Relaxed structures from a DFT study of the aqueous cleavage of the In-O bond of In(OH)2(H2O)-OSn(OH)3 (a cluster model of an oxide of In, Ga, Zn or Sn, such as IGZO or ITO) by oxalic acid; 3 further explicit waters

They can include metastable forms and fragments. Learned potentials proposed many of the starting structures.

The reactants' complex (2 C, 15 H, 1 In, 14 O and 1 Sn atoms, singlet), relaxed in B3LYP-D4 in a continuum of water:
33
pbc="F F F"
O -2.153 -0.807 -3.12
Sn -1.564 -0.566 -1.261
O -1.32 1.404 -1.214
O -2.741 -1.139 0.21
O 0.137 -1.565 -0.882
In 0.709 -2.324 1.079
O -1.179 -2.533 1.845
O 1.436 -0.484 1.879
O 2.296 -3.559 0.896
O 2.331 1.087 -0.039
C 1.665 2.143 -0.233
O 0.981 2.778 0.593
C 1.734 2.716 -1.664
O 0.65 2.607 -2.404
O 2.747 3.252 -2.082
O 2.292 -0.747 -2.037
O -0.268 1.326 2.6
O -2.91 1.05 1.889
H -2.284 -1.744 -3.349
H -1.372 1.756 -0.307
H -2.216 -1.726 0.843
H -1.417 -3.47 1.925
H 0.696 0.113 2.239
H 1.987 -4.474 0.802
H 0.95 -1.257 -1.42
H 1.861 0.093 1.17
H -0.111 2.13 -1.934
H 2.458 -0.023 -1.382
H 2.147 -0.299 -2.884
H 0.12 1.935 1.93
H -1.217 1.213 2.345
H -2.961 0.245 1.321
H -3.486 0.867 2.647

The products' complex (2 C, 15 H, 1 In, 14 O and 1 Sn atoms, singlet), relaxed in B3LYP-D4 in a continuum of water:
33
pbc="F F F"
O -3.072 -0.743 -3.01
Sn -1.666 -0.412 -1.643
O -1.696 1.556 -1.418
O -2.086 -1.43 0.012
O 0.086 -0.898 -2.383
In 1.739 -1.211 0.952
O -0.221 -1.872 1.756
O 2.907 -1.435 2.603
O 1.681 -2.253 -0.82
O 0.759 0.728 0.705
C 1.439 1.725 0.28
O 1.07 2.887 0.161
C 2.906 1.382 -0.087
O 3.658 2.368 -0.482
O 3.339 0.242 0.046
O 1.769 1.248 -2.655
O -1.43 1.455 2.3
O -3.656 0.095 1.539
H -3.197 -1.691 -3.184
H -2.552 1.862 -1.073
H -0.951 -1.738 1.063
H -0.233 -2.813 1.995
H 2.427 -1.957 3.264
H 1.326 -3.142 -0.665
H 0.653 -1.461 -1.76
H -0.692 1.183 1.71
H 3.123 3.19 -0.52
H 1.16 0.474 -2.594
H 2.583 0.888 -3.036
H -1.499 2.414 2.178
H -2.893 0.632 1.877
H -2.751 -0.929 0.569
H -4.028 -0.343 2.319

An intermediate (2 C, 15 H, 1 In, 14 O and 1 Sn atoms, singlet), relaxed in B3LYP-D4 in a continuum of water:
33
pbc="F F F"
O 3.638 -0.682 0.702
Sn 1.859 0.04 1.26
O 1.193 1.827 0.571
O 0.672 -1.199 2.33
O 1.013 -0.769 -0.513
In -0.848 -1.675 -0.688
O -1.454 -2.3 -2.506
O -0.699 -2.891 1.066
O 2.609 1.022 2.874
O -0.548 2.31 -1.152
C -1.7 1.727 -0.989
O -2.567 1.715 -1.854
C -1.967 1.038 0.364
O -2.18 1.749 1.349
O -2.005 -0.245 0.375
O -1.037 0.046 -3.897
O 1.496 0.347 -2.863
O -1.163 0.364 3.613
H 3.548 -1.227 -0.097
H 1.341 2.544 1.209
H -0.102 -2.293 1.679
H -2.366 -2.633 -2.46
H -0.239 -3.738 0.933
H -1.614 0.69 -3.451
H 2.981 0.398 3.516
H 0.15 2.119 -0.395
H 1.271 -0.304 -1.366
H -1.274 -0.821 -3.484
H 0.029 -0.658 2.862
H 1.682 1.294 -2.776
H 0.592 0.298 -3.271
H -0.734 1.03 4.172
H -1.581 0.876 2.886

An intermediate (2 C, 15 H, 1 In, 14 O and 1 Sn atoms, singlet), relaxed in B3LYP-D4 in a continuum of water:
33
pbc="F F F"
O -2.539 1.208 -0.874
Sn -1.688 -0.512 -1.362
O -1.914 -1.529 0.388
O -1.37 0.476 -3.389
O 0.337 -0.526 -1.334
In 1.698 -1.062 0.311
O 3.275 -1.704 -0.82
O 0.336 -2.743 0.746
O -2.464 -1.895 -2.555
O 1.546 3.518 2.196
C 0.684 2.624 2.093
O -0.519 2.665 2.456
C 1.145 1.292 1.436
O 2.064 1.281 0.571
O 0.576 0.21 1.772
O -2.461 0.863 1.885
O 1.557 1.686 -2.194
O 2.977 -1.532 2.134
H -2.639 1.214 0.109
H -0.607 -2.356 0.699
H -1.007 1.378 -3.355
H 3.039 -1.634 -1.758
H 0.449 -3.119 1.635
H -1.718 1.474 2.138
H -2.822 -2.626 -2.023
H -2.086 -0.874 1.099
H 0.963 2.41 -2.446
H 0.734 0.274 -1.786
H -2.162 0.528 -3.953
H 1.809 1.874 -1.268
H -3.211 1.109 2.446
H 3.536 -2.323 2.043
H 2.484 -1.648 2.964
